Relaxed structures: Hf3Pb on amorphous ZrO2

The learned potential PET-MAD made the oxide and the electrode by melting and quenching. DFT then relaxed the atoms toward forces of 0.1 eV/Å.

A periodic stack of oxide and electrode (Hf38O84Pb12Zr42), relaxed in r2SCAN:
176
Lattice="10.5 0 0 0 10.5 0 0 0 26.2141" pbc="T T T"
Zr 3.629 2.7 0.012
Zr 1.36 6.005 0.234
Zr 9.578 9.408 0.6
O 8.194 7.721 0.799
Zr 10.235 2.466 0.885
Zr 6.964 1.084 1.034
O 0.419 0.427 1.111
O 3.477 0.729 1.087
O 0.458 7.798 1.112
O 5.077 8.187 1.113
O 5.481 2.775 1.187
O 0.611 4.343 1.263
O 8.21 2.86 1.445
Zr 6.866 4.442 1.781
O 5.088 5.733 1.814
O 7.998 9.925 1.913
O 2.964 3.058 2.007
O 2.356 6.209 2.149
O 2.77 8.975 2.093
Zr 1.975 0.408 2.474
O 7.867 5.962 2.744
Zr 4.075 7.382 2.73
Zr 7.475 8.068 2.659
O 6.098 1.014 2.955
O 0.517 2.293 2.971
Zr 1.051 7.659 3.065
Zr 4.553 2.583 3.236
Zr 1.552 4.102 3.237
O 6.099 3.893 3.631
O 9.392 7.857 3.602
O 0.755 9.678 3.616
O 5.766 7.755 3.8
O 0.474 5.828 3.905
O 3.169 1.054 4.03
O 8.944 0.815 4.108
O 8.821 3.947 4.325
O 3.331 4.08 4.301
O 2.758 7.666 4.384
Zr 8.99 5.847 4.474
Zr 6.908 0.71 4.771
O 7.69 9.196 4.837
Zr 9.735 9.579 4.97
Zr 9.796 2.357 5.121
O 5.27 2.063 5.255
O 1.024 3.481 5.26
O 7.154 6.06 5.478
O 5.418 9.93 5.555
Zr 6.501 3.959 5.709
Zr 3.866 0.643 5.925
O 7.747 2.21 5.887
Zr 6.271 7.916 5.913
O 0.519 8.508 6.158
Zr 2.819 4.121 6.327
O 10.265 0.62 6.35
Zr 2.572 7.831 6.416
O 4.819 4.423 6.522
O 4.531 7.529 6.612
O 1.897 5.952 6.831
O 2.916 2.18 6.955
O 2.558 9.941 7.039
Hf 0.574 9.992 7.839
Pb 8.668 4.398 8.053
Pb 8.478 7.904 8.322
Hf 0.721 6.208 8.592
Pb 5.592 0.233 8.738
Hf 2.813 1.463 8.88
Pb 3.049 4.492 9.628
Pb 3.043 7.927 9.769
Hf 0.164 3.465 9.946
Hf 8.281 0.036 9.963
Pb 6.143 5.533 10.029
Hf 5.088 2.511 10.602
Hf 0.044 8.495 10.612
Hf 0.625 0.695 10.78
Hf 7.918 3.091 10.789
Hf 6.221 8.351 10.924
Hf 8.994 6.045 11.052
Hf 3.598 10.397 11.506
Hf 1.36 5.913 11.822
Hf 2.32 2.645 12.044
Pb 6.433 0.637 12.384
Hf 4.54 4.642 12.556
Hf 10.029 3.933 12.926
Hf 3.784 7.265 12.865
Hf 8.442 8.932 12.952
Hf 9.345 1.23 13.12
Hf 6.867 6.548 13.333
Hf 1.65 9.34 13.391
Hf 7.121 3.43 13.738
Hf 10.141 6.886 14.278
Hf 4.398 2.099 14.399
Hf 5.037 9.126 14.366
Hf 1.353 1.667 14.64
Hf 2.245 4.389 14.575
Hf 7.208 0.639 15.19
Hf 4.994 5.175 15.394
Hf 10.231 9.771 15.515
Hf 2.314 7.238 15.63
Hf 9.379 2.7 15.784
Hf 7.541 8.226 15.912
Pb 8.022 5.353 16.128
Pb 2.696 10.21 16.456
Hf 6.511 2.894 17.258
Pb 1.018 4.552 17.403
Hf 10.311 7.339 17.421
Pb 4.753 7.483 17.375
Hf 3.46 2.698 17.479
Hf 5.458 10.421 17.48
Pb 8.53 0.278 17.799
Hf 0.773 1.446 17.913
O 6.839 3.262 19.211
O 0.198 7.697 19.413
O 5.5 0.095 19.47
Zr 6.803 6.431 19.475
O 4.832 5.215 19.65
O 7.527 8.2 19.584
O 3.538 2.111 19.754
O 1.044 0.848 19.855
O 8.44 5.352 20.011
Zr 0.014 5.747 20.344
Zr 5.121 3.38 20.42
O 2.017 5.728 20.399
Zr 3.651 6.81 20.371
Zr 0.797 9.387 20.43
O 10.496 3.593 20.522
O 2.896 8.976 20.492
Zr 7.334 10.019 20.512
Zr 4.011 0.238 20.842
O 7.918 1.401 20.812
Zr 8.376 3.287 20.759
Zr 1.853 2.776 21.044
O 5.653 7.017 21.107
O 9.339 9.601 21.071
O 3.494 3.951 21.68
O 6.569 3.925 21.823
O 5.645 9.63 21.911
O 5.066 1.582 22.016
O 2.383 1.047 22.118
O 10.181 5.989 22.229
O 3.439 7.019 22.479
O 0.867 8.73 22.469
O 9.01 3.163 22.747
Zr 5.666 7.738 23.024
O 1.421 3.47 23.132
O 7.792 7.848 23.093
Zr 9.32 9.221 23.057
O 7.698 0.028 23.356
Zr 3.149 4.784 23.519
Zr 5.601 0.542 23.683
O 10.347 0.535 23.657
Zr 10.155 4.7 23.77
O 5.069 5.757 23.817
Zr 2.301 8.041 23.807
Zr 6.405 4.148 23.852
O 8.072 5.274 23.89
O 4.348 9.126 23.991
Zr 1.796 1.088 24.117
Zr 8.745 1.702 24.125
O 1.588 6.063 24.212
O 4.41 3.437 24.36
O 6.752 2.216 24.467
O 3.818 1.052 24.756
O 9.554 8.562 24.985
O 1.986 9.746 24.968
Zr 8.168 6.928 25.106
O 6.204 7.552 25.053
O 9.752 3.121 25.219
O 9.978 5.864 25.492
O 3.106 7.508 25.728
O 1.682 2.286 25.757
O 5.848 0.045 25.943
O 3.175 4.883 25.912
O 6.636 5.078 26.027
O 8.726 0.78 26.074
Zr 4.896 6.334 26.093
Zr 3.921 9.597 26.164

A periodic stack of oxide and electrode (Hf38O84Pb12Zr42), relaxed in r2SCAN:
176
Lattice="10.5 0 0 0 10.5 0 0 0 26.0829" pbc="T T T"
O 7.917 10.01 0.066
Zr 1.82 3.842 0.203
O 8.395 7.388 0.24
Zr 9.127 3.609 0.544
Zr 6.741 6.046 0.579
O 2.581 1.975 0.655
O 0.152 5.154 0.786
O 3.098 7.066 0.84
O 5.327 1.484 1.094
O 0.282 7.723 1.236
Zr 2.033 8.858 1.339
O 7.743 2.315 1.402
Zr 9.191 9.149 1.389
O 0.101 2.69 1.534
O 0.483 10.224 1.782
O 3.42 10.306 1.901
O 8.238 5.012 1.954
O 5.482 5.554 2.03
O 2.862 4.107 2.303
Zr 3.7 2.151 2.425
Zr 3.681 6.079 2.535
Zr 10.033 6.177 2.483
O 8.683 0.129 2.76
O 8.651 7.815 2.872
Zr 10.374 1.324 3.021
O 6.3 9.744 2.971
Zr 6.932 1.313 3.093
O 2.66 8.073 3.188
O 1.355 5.855 3.348
O 6.093 3.216 3.506
O 1.87 1.866 3.644
Zr 4.289 9.506 3.629
O 4.798 1.079 3.83
O 8.742 2.55 3.847
O 5.082 7.53 3.793
Zr 7.595 4.481 4.043
O 9.467 5.339 4.245
Zr 7.152 8.334 4.182
Zr 2.083 3.865 4.483
O 3.554 5.452 4.575
O 7.068 6.369 4.875
Zr 1.811 7.117 4.986
O 2.859 10.063 4.987
O 10.276 0.371 5.112
O 6.991 1.373 5.301
Zr 4.994 2.569 5.335
O 10.456 7.707 5.25
O 0.429 2.847 5.542
Zr 5.088 6.312 5.643
O 5.421 9.297 5.58
O 7.94 9.147 5.777
Zr 1.685 1.057 5.867
Zr 9.098 2.142 5.992
O 5.732 4.41 6.019
O 1.192 5.449 6.018
O 3.078 2.712 6.115
O 8.26 4.103 6.078
O 3.408 7.425 6.188
Zr 9.751 5.773 6.29
Zr 9.867 9.317 6.626
Hf 6.544 0.085 6.824
Hf 3.682 9.366 6.774
O 1.468 9.372 6.972
O 8.594 0.508 7.298
O 9.394 7.418 7.519
Hf 6.973 4.235 7.822
Hf 3.967 1.685 8.034
Pb 5.706 6.906 8.59
Hf 1.717 10.275 8.845
Hf 9.335 1.03 9.145
Pb 1.296 2.818 9.252
Hf 8.623 6.86 9.305
Pb 2.839 7.255 9.604
Hf 4.655 9.76 9.597
Hf 9.257 3.964 9.972
Hf 6.094 2.22 10.056
Hf 3.94 4.376 10.089
Pb 7.482 9.858 10.635
Pb 10.443 8.91 10.784
Hf 3.277 1.451 11.057
Hf 6.858 4.978 11.223
Hf 0.56 6.088 11.252
Hf 5.546 7.605 11.697
Hf 0.338 0.998 12.14
Hf 2.894 9.03 12.062
Hf 8.05 2.183 12.158
Hf 1.495 3.65 12.419
Hf 5.421 0.166 12.572
Hf 3.426 5.889 12.616
Hf 5.115 3.186 12.721
Hf 8.326 7.447 12.71
Hf 9.181 4.63 13.302
Hf 0.568 8.684 13.884
Hf 8.496 10.369 14.084
Hf 2.628 0.514 14.193
Hf 6.346 5.765 14.238
Hf 1.075 5.739 14.474
Hf 6.051 8.767 14.669
Hf 0.338 2.547 14.981
Hf 3.306 7.845 14.977
Hf 5.457 1.314 15.238
Pb 3.568 4.243 15.234
Hf 8.665 7.667 15.588
Pb 8.015 2.233 16.068
Pb 0.034 10.222 16.516
Pb 9.352 4.957 16.662
Pb 2.639 1.75 16.982
Pb 1.026 7.326 17.116
Pb 5.807 7.114 17.182
Hf 7.378 9.94 17.239
Hf 4.341 9.813 17.263
Hf 1.651 4.282 17.649
Hf 9.829 2.176 18.598
O 2.889 4.895 19.018
O 7.919 9.468 19.147
O 4.157 10.447 19.142
Zr 9.936 8.909 19.425
O 5.544 3.751 19.675
Zr 2.695 6.98 19.666
O 8.738 3.356 19.772
O 9.928 0.652 19.938
Zr 5.979 9.678 20.039
O 9.343 6.925 20.067
O 1.504 8.836 20.229
Zr 10.229 4.968 20.303
O 4.141 8.232 20.46
Zr 3.827 3.719 20.569
O 1.278 6.177 20.829
Zr 2.932 10.3 20.775
O 6.897 0.825 20.902
O 2.739 1.913 20.952
Zr 7.032 3.807 21.014
O 3.692 5.77 21.172
O 6.722 8.193 21.275
O 6.491 5.711 21.736
O 9.556 9.099 21.696
Zr 8.814 0.605 21.751
O 8.772 4.921 21.846
O 4.662 10.375 21.797
Zr 8.302 6.994 21.871
O 0.603 3.976 22.041
Zr 5.032 7.14 22.006
O 5.332 3.06 22.096
O 7.903 2.516 22.423
O 1.827 10.488 22.547
O 3.021 3.86 22.74
Zr 5.875 1.088 22.831
O 10.265 1.575 22.768
Zr 1.985 5.663 22.774
Zr 1.826 2.105 22.884
Zr 0.768 8.76 22.925
O 10.496 6.741 23.008
O 2.572 7.727 22.976
Zr 9.479 3.47 23.384
O 7.545 10.448 23.355
O 4.24 5.919 23.657
O 5.189 8.289 23.656
O 8.111 7.51 23.783
O 3.511 1.663 24.082
Zr 4.769 3.942 24.142
O 6.062 2.404 24.454
O 0.911 3.178 24.597
Zr 6.918 8.762 24.747
O 9.148 4.898 24.842
O 1.689 6.022 24.842
O 0.135 8.719 24.768
O 5.592 0.002 24.936
Zr 3.704 7.416 24.938
O 8.729 2.35 25.102
Zr 10.148 6.715 25.111
O 6.323 4.872 25.242
O 2.897 9.313 25.565
O 3.641 4.207 25.703
Zr 3.855 0.624 25.801
Zr 7.063 1.36 25.821
O 5.63 7.622 26

A periodic stack of oxide and electrode (Hf38O84Pb12Zr42), relaxed in r2SCAN:
176
Lattice="10.5 0 0 0 10.5 0 0 0 26.1676" pbc="T T T"
O 2.805 2.431 0.149
Zr 7.439 9.673 0.178
Zr 3.847 4.337 0.326
O 5.516 5.582 0.363
O 9.384 3.419 0.489
Zr 7.367 2.41 0.557
O 1.532 8.403 0.643
O 8.55 0.827 0.982
O 0.77 1.065 0.976
O 9.479 9.024 0.97
O 6.02 0.495 1.139
O 2.7 5.788 1.112
O 7.856 6.315 1.274
O 3.365 0.121 1.45
O 0.05 6.097 1.703
O 1.178 3.591 1.843
Zr 5.846 6.934 1.839
O 4.497 8.364 1.804
O 7.104 8.67 2.101
Zr 2.441 1.869 2.247
O 7.195 3.408 2.248
O 3.891 3.746 2.413
Zr 9.602 4.19 2.392
Zr 2.396 8.861 2.437
Zr 9.944 0.213 2.471
Zr 9.103 7.501 2.544
Zr 5.433 10.046 2.969
Zr 2.179 5.068 3.086
O 1.543 0.233 3.252
O 9.774 2.307 3.305
O 0.189 8.704 3.263
O 4.184 1.351 3.49
Zr 5.617 2.838 3.508
O 8.685 5.593 3.526
O 2.428 7.057 3.476
O 6.654 1.1 3.801
O 5.768 6.483 3.752
O 3.788 9.425 3.987
O 0.386 4.595 4.179
O 2.09 2.527 4.317
O 9.208 0.004 4.393
O 8.634 7.723 4.797
O 6.335 9.283 4.835
Zr 2.756 0.425 5
O 3.016 5.102 5.016
Zr 0.193 2.578 5.125
O 5.38 3.595 5.269
Zr 9.483 5.779 5.403
Zr 6.468 7.298 5.381
Zr 7.579 0.258 5.528
Zr 10.401 9.062 5.493
O 0.57 7.03 5.632
Zr 2.688 7.141 5.567
O 2.002 9.083 5.647
O 0.771 0.724 5.958
O 7.423 5.582 6.043
O 7.485 2.084 6.212
O 9.458 3.853 6.308
O 4.608 7.567 6.298
Zr 3.438 3.595 6.393
O 3.404 1.52 6.544
O 8.895 9.689 6.806
O 1.402 3.121 6.889
Zr 6.872 3.81 6.948
O 4.997 3.725 7.75
Hf 1.559 1.152 7.953
Hf 10.404 3.762 8.171
Hf 4.433 8.151 8.318
Pb 2.442 5.978 8.499
Pb 9.838 6.643 8.585
Hf 9.326 9.736 8.807
Pb 4.184 0.425 9.265
Pb 6.678 6.317 9.254
Pb 7.443 1.649 9.4
Hf 4.475 4.028 9.753
Hf 1.615 8.905 9.795
Hf 6.508 9.362 10.212
Hf 10.288 1.78 10.4
Hf 8.534 4.211 10.685
Hf 0.994 4.711 10.918
Hf 4.191 6.954 11.003
Hf 2.474 1.833 11.114
Hf 9.15 7.677 11.277
Hf 5.421 1.932 11.895
Hf 3.827 9.611 12.147
Hf 8.417 0.126 12.218
Hf 6.195 5.101 12.223
Hf 3.457 4.241 12.533
Pb 1.494 7.293 12.497
Hf 0.747 10.273 12.667
Pb 6.62 8.038 12.9
Hf 0.467 2.799 13.188
Hf 9.282 5.411 13.445
Pb 7.851 2.761 13.583
Hf 4.181 6.847 14.083
Hf 6.16 0.202 14.271
Hf 3.148 1.014 14.278
Hf 9.304 8.354 14.368
Hf 5.031 3.656 14.781
Hf 1.733 5.276 14.86
Hf 1.633 8.739 15.196
Hf 10.157 0.569 15.335
Hf 7.07 6.588 15.621
Hf 4.564 8.899 16.304
Hf 9.86 5.839 16.409
Pb 2.349 2.958 16.653
Pb 7.489 3.744 16.723
Pb 7.482 9.77 16.721
Hf 4.999 1.31 16.928
Hf 4.641 5.841 16.887
Hf 1.995 7.053 17.515
Hf 2.15 10.405 17.573
Hf 9.952 8.58 17.753
Pb 9.636 1.078 18.458
O 5.245 5.539 18.802
Hf 6.812 7.154 18.812
O 5.577 1.131 18.872
O 2.126 6.224 19.342
O 8.822 7.639 19.344
Zr 4.748 9.674 19.397
O 2.79 10.255 19.538
O 7.433 3.578 19.944
O 6.616 8.898 20.015
Zr 3.839 5.676 20.252
Zr 0.343 6.931 20.407
O 4.545 7.549 20.405
Zr 6.135 2.207 20.525
O 9.828 5.026 20.624
Zr 1.019 10.124 20.639
O 1.418 1.959 20.651
O 6.917 6.261 20.73
O 4.284 3.195 20.781
Zr 8.499 9.198 20.808
O 4.826 0.531 21.327
Zr 0.584 3.575 21.444
Zr 7.97 4.7 21.463
O 1.555 8.242 21.514
O 1.699 5.352 21.642
O 7.367 0.822 21.729
Zr 3.151 1.76 21.831
O 9.408 7.602 21.908
O 9.84 10.383 21.997
Zr 5.819 7.274 22.165
O 6.563 3.43 22.318
O 4.35 5.796 22.284
O 2.218 0.061 22.369
O 9.417 3.098 22.474
O 7.242 8.834 22.678
O 2.054 3.166 22.909
O 4.526 8.737 22.932
Zr 5.872 10.417 23.048
Zr 8.954 1.203 23.234
Zr 2.705 5.137 23.41
O 7.291 6.123 23.351
Zr 2.451 8.806 23.355
O 4.481 1.507 23.708
Zr 8.955 7.98 23.827
Zr 5.796 3.091 24.081
O 7.183 1.394 24.32
O 0.491 8.438 24.304
O 2.494 6.88 24.378
O 4.244 4.329 24.475
O 0.042 1.446 24.611
O 8.909 9.92 24.69
O 2.51 10.136 24.992
O 9.59 6.347 25.068
O 5.633 9.944 25.071
O 7.335 3.86 25.179
O 1.514 4.621 25.214
O 7.355 7.882 25.344
Zr 7.608 5.834 25.504
Zr 0.414 9.997 25.693
Zr 4.211 0.657 25.867
Zr 0.72 2.835 25.909
Zr 1.034 6.615 25.982
O 5.322 2.588 26.165

A periodic stack of oxide and electrode (Hf38O84Pb12Zr42), relaxed in r2SCAN:
176
Lattice="10.5 0 0 0 10.5 0 0 0 25.3087" pbc="T T T"
O 5.905 3.994 0.141
Zr 0.411 7.364 0.096
Zr 7.14 8.757 0.091
Zr 7.732 5.459 0.229
O 8.042 0.074 0.306
Zr 6.694 1.827 0.326
O 8.561 3 0.254
Zr 3.872 10.138 0.484
Zr 4.313 5.463 0.585
O 2.416 6.226 0.815
O 10.36 1.168 1.246
O 8.202 7.343 1.241
O 2.598 1.033 1.318
O 0.461 3.738 1.384
O 10.399 9.032 1.501
O 5.108 1.248 1.581
O 3.354 3.975 1.628
O 5.682 9.152 1.726
O 0.151 6.461 1.95
O 7.884 4.596 2.118
O 3.007 9.116 2.126
O 5.249 6.267 2.208
O 7.499 1.725 2.343
Zr 9.264 2.785 2.304
Zr 1.65 5.131 2.389
Zr 1.105 0.075 2.49
Zr 3.647 2.267 2.765
Zr 9.508 7.803 3.011
Zr 6.42 0.147 3.168
Zr 4.281 7.954 3.212
Zr 6.55 5.185 3.508
O 2.891 6.414 3.547
O 10.138 1.266 3.662
O 8.109 9.298 3.738
O 2.156 1.324 3.816
O 5.08 3.741 3.823
O 10.072 3.925 3.867
O 4.921 1.211 4.118
O 2.384 3.858 4.09
O 7.997 6.604 4.112
O 0.298 9.254 4.087
O 5.626 9.084 4.431
O 10.482 6.696 4.584
O 5.348 6.468 4.819
Zr 0.825 2.582 4.891
O 3.186 8.718 4.921
O 7.339 0.925 4.973
O 7.439 4.024 4.993
Zr 3.689 5.181 5.087
Zr 9.224 0.09 5.189
Zr 6.015 2.497 5.403
Zr 7.13 7.985 5.447
Zr 9.255 5.235 5.465
Zr 1.37 7.986 5.46
O 9.568 1.977 6.011
O 2.368 6.202 6.165
O 0.498 4.182 6.283
O 8.818 8.858 6.322
Zr 4.373 9.757 6.262
O 4.885 4.047 6.398
O 5.089 1.153 6.756
O 7.59 6.204 6.759
O 6.01 8.692 6.985
Pb 1.594 0.536 7.231
Hf 6.092 4.978 7.72
Hf 1.083 5.711 7.685
Hf 9.92 2.941 7.755
Hf 10.191 8.672 8.03
Hf 8.735 6.039 8.544
Hf 4.881 1.226 8.743
Pb 2.357 3.301 9.032
Hf 5.888 8.639 8.999
Pb 8.092 0.35 9.136
Pb 3.966 6.321 9.114
Hf 2.748 9.051 9.12
Hf 7.545 3.176 9.693
Hf 0.318 1.141 10.229
Hf 10.245 4.213 10.374
Hf 4.82 3.564 10.635
Hf 1.281 6.699 10.616
Hf 6.745 5.972 10.816
Hf 8.706 8.439 10.777
Hf 5.969 0.073 11.45
Pb 3.119 0.755 11.41
Hf 3.897 7.902 11.697
Hf 0.926 9.182 11.881
Hf 2.151 3.88 12.148
Hf 9.072 0.529 12.563
Pb 6.933 2.913 12.585
Hf 9.504 6.213 12.555
Hf 6.515 8.034 13.053
Hf 9.921 3.456 13.196
Hf 4.679 5.199 13.167
Hf 1.291 1.138 13.819
Hf 4.265 2.16 13.831
Hf 1.841 6.786 13.755
Hf 9.467 8.539 14.197
Hf 4.033 9.712 14.186
Hf 6.835 0.199 14.367
Pb 7.423 5.773 14.763
Hf 2.457 4.125 15.051
Hf 8.018 2.871 15.397
Hf 4.589 6.961 15.394
Hf 10.205 5.422 15.488
Pb 1.467 9.252 15.798
Pb 5.152 3.918 16.214
Hf 9.172 0.192 16.508
Pb 0.297 2.656 16.477
Pb 7.192 8.49 16.454
Hf 2.997 1.292 16.703
Hf 6.067 1.142 17.129
Pb 2.139 6.373 17.083
Hf 4.222 8.87 17.528
O 9.77 10.441 18.518
O 3.383 1.9 18.646
O 6.762 2.226 18.79
O 7.406 5.842 18.758
Zr 0.889 8.909 18.759
O 5.578 10.352 18.77
O 5.34 7.699 18.903
O 1.179 3.597 19.141
Zr 7.714 0.361 19.414
Zr 6.753 4.097 19.447
O 10.362 7.358 19.419
O 2.965 8.517 19.399
Zr 0.407 1.706 19.507
O 4.759 4.641 19.578
Zr 0.282 5.405 19.72
O 1.591 0.102 19.781
Zr 3.715 0.054 19.848
Zr 7.165 7.434 19.82
Zr 3.098 3.394 20.062
O 9.013 4.462 20.142
Zr 4.016 6.724 20.052
O 9.08 1.654 20.362
O 2.332 5.48 20.372
O 8.135 9.17 20.447
O 1.491 2.356 21.242
O 5.76 6.716 21.221
O 6.674 0.758 21.333
O 3.96 1.613 21.261
O 6.888 3.741 21.476
O 8.401 6.944 21.566
O 4.27 9.541 21.683
O 0.251 5.459 21.8
O 3.613 3.993 22.02
O 3.361 7.195 22.014
O 0.584 8.946 21.998
Zr 8.691 5.017 22.106
Zr 8.245 1.768 22.219
Zr 9.13 8.705 22.273
Zr 2.179 5.511 22.556
Zr 5.162 0.567 22.748
O 9.358 3.296 22.948
O 9.08 0.181 23.035
Zr 2.433 2.172 23.025
Zr 2.362 8.853 23.012
Zr 5.507 3.898 23.171
Zr 5.297 7.358 23.201
O 6.855 8.653 23.325
O 7.157 5.229 23.509
O 3.085 0.259 23.643
O 6.775 2.14 23.581
O 4.366 2.346 23.832
O 4.299 5.533 23.825
O 1.515 7.009 23.751
O 1.747 3.986 23.89
O 0.674 1.602 24.076
O 4.004 8.436 24.396
O 9.339 8.425 24.363
O 5.647 0.069 24.739
Zr 10.461 3.442 24.735
O 9.65 5.531 24.723
O 1.334 9.302 24.831
Zr 10.095 10.467 24.935
O 6.105 6.86 25.123

A periodic stack of oxide and electrode (Hf38O84Pb12Zr42), relaxed in r2SCAN:
176
Lattice="10.5 0 0 0 10.5 0 0 0 25.8347" pbc="T T T"
Zr 2.015 7.888 0.047
Zr 9.55 0.259 0.22
Zr 2.058 2.577 0.157
Zr 7.367 2.897 0.617
Zr 9.689 5.652 0.585
O 0.717 9.431 0.722
O 3.27 4.02 0.785
O 3.506 6.492 1.04
O 3.29 9.056 1.009
O 6.037 9.787 0.977
O 0.877 6.596 1.137
O 3.246 1.185 1.217
O 0.704 4.001 1.184
O 0.595 1.44 1.251
O 6.112 7.101 1.313
O 5.882 4.333 1.678
O 8.611 4.262 1.704
O 8.526 1.542 1.821
O 5.955 1.775 1.759
O 8.658 9.501 1.782
O 8.868 6.792 2.063
Zr 1.928 10.437 2.087
Zr 2.202 5.169 2.158
Zr 4.407 7.856 2.477
Zr 7.08 0.114 2.605
Zr 7.146 5.825 2.689
Zr 10.165 2.766 2.761
Zr 5.374 3.06 3.395
O 2.788 6.78 3.446
Zr 9.299 8.307 3.397
O 3.199 9.439 3.405
O 3.496 4.225 3.536
O 5.735 9.191 3.551
O 1.337 1.757 3.668
O 0.552 4.425 3.705
O 5.382 6.418 3.69
O 0.545 9.613 3.689
O 3.889 1.663 3.809
O 7.037 4.201 4.071
O 6.337 1.256 4.254
O 7.821 7.097 4.291
O 0.217 7.16 4.371
O 8.266 9.809 4.415
O 9.329 1.906 4.495
Zr 1.994 8.232 4.846
Zr 4.429 10.496 4.769
Zr 0.306 0.66 5.148
Zr 2.774 2.765 5.19
Zr 3.906 5.752 5.186
Zr 6.247 7.927 5.33
O 4.102 7.951 5.347
Zr 0.48 5.492 5.503
O 4.776 3.658 5.586
O 2.335 10.188 5.634
Zr 7.707 0.71 5.949
O 2.261 4.602 5.893
Zr 7.197 4.407 6.125
O 5.964 9.955 6.084
O 5.86 6.027 6.216
O 1.165 2.127 6.356
O 9.151 5.036 6.427
O 3.912 1.345 6.461
O 6.939 2.48 6.664
O 9.617 0.413 6.926
Pb 1.084 7.714 7.658
Hf 2.812 10.374 7.674
Hf 5.075 2.417 7.776
Hf 6.032 9.509 8.12
Hf 0.513 1.529 8.245
Hf 9.051 6.056 8.286
Hf 6.151 6.484 8.28
Hf 9.113 9.497 8.532
Pb 3.58 4.831 8.797
Hf 3.782 7.813 9.399
Pb 6.941 3.995 9.645
Hf 7.323 1.05 9.877
Hf 0.992 5.77 9.97
Hf 4.315 0.284 10.18
Hf 9.792 3.413 10.199
Hf 1.426 9.073 10.497
Hf 2.326 2.76 10.588
Hf 6.891 8.441 10.577
Hf 10.14 0.759 11.123
Hf 8.608 5.918 11.477
Hf 5.156 5.58 11.685
Hf 5.258 2.344 12.209
Pb 4.091 8.742 12.278
Hf 7.979 2.93 12.399
Hf 1.792 6.597 12.515
Hf 9.758 8.472 12.469
Pb 7.319 10.452 12.739
Hf 0.436 3.584 12.964
Hf 2.245 1.073 13.118
Hf 3.254 4.031 13.382
Hf 6.916 7.421 13.397
Hf 10.06 0.686 14.318
Hf 6.261 4.501 14.329
Hf 1.709 8.801 14.32
Hf 4.17 6.687 14.385
Hf 9.43 6.507 14.654
Hf 4.917 9.635 15.057
Hf 7.102 1.507 15.188
Pb 4.25 1.952 15.288
Pb 8.991 3.677 15.454
Pb 1.587 5.639 15.534
Hf 8.16 9.257 15.514
Hf 1.372 2.675 15.851
Pb 6.363 7.2 16.532
Pb 4.213 4.549 16.835
Hf 2.397 0.101 16.981
Pb 0.109 8.511 16.983
Hf 3.167 7.854 17.077
Pb 9.52 0.903 17.331
Hf 6.084 10.066 17.886
O 2.573 0.418 18.995
O 3.116 7.285 19.078
O 6.678 1.069 19.184
O 10.193 6.47 19.288
Zr 1.925 2.345 19.403
O 1.835 4.421 19.591
O 8.405 3.99 19.699
O 10.476 2.538 19.834
O 5.162 9.54 19.766
O 4.811 4.72 19.911
O 6.851 6.771 19.921
Zr 3.005 9.161 19.944
Zr 8.448 1.975 20.062
Zr 10.318 4.737 20.238
Zr 6.679 4.888 20.446
Zr 3.209 5.694 20.48
O 3.536 2.124 20.701
Zr 10.07 7.796 20.741
O 1.101 9.217 20.702
O 8.385 8.923 20.78
Zr 5.364 1.054 20.916
Zr 6.404 8.258 21.084
O 6.676 2.698 21.157
O 1.335 6.462 21.473
O 4.412 7.381 21.576
O 9.145 6.113 21.707
O 8.997 1.173 21.91
O 3.334 9.787 21.959
O 6.531 10.243 21.961
O 0.213 3.986 22.083
O 2.963 4.551 22.204
O 1.386 1.509 22.26
O 6.458 5.179 22.415
O 10.127 8.703 22.739
Zr 1.286 10.037 22.671
O 4.962 1.819 22.76
Zr 3.082 2.583 22.807
Zr 8.442 9.827 22.842
O 7.234 7.904 23.039
O 8.365 3.638 23.17
Zr 1.314 5.369 23.181
Zr 10.016 2.454 23.348
Zr 6.304 3.257 23.36
Zr 3.951 8.157 23.412
Zr 8.17 5.859 23.465
O 10.38 0.42 24.101
O 1.426 3.36 24.203
O 4.518 3.974 24.205
O 2.229 9.067 24.18
O 2.579 6.633 24.266
O 10.132 5.501 24.408
O 5.08 9.508 24.456
O 3.178 1.469 24.61
O 5.231 6.945 24.631
O 8.079 9.795 24.876
O 6.284 1.853 25.015
O 6.909 4.508 25.1
O 9.076 2.234 25.288
O 8.228 6.852 25.316
Zr 6.678 8.269 25.425
Zr 4.814 0.624 25.711
Zr 4.896 5.211 25.722
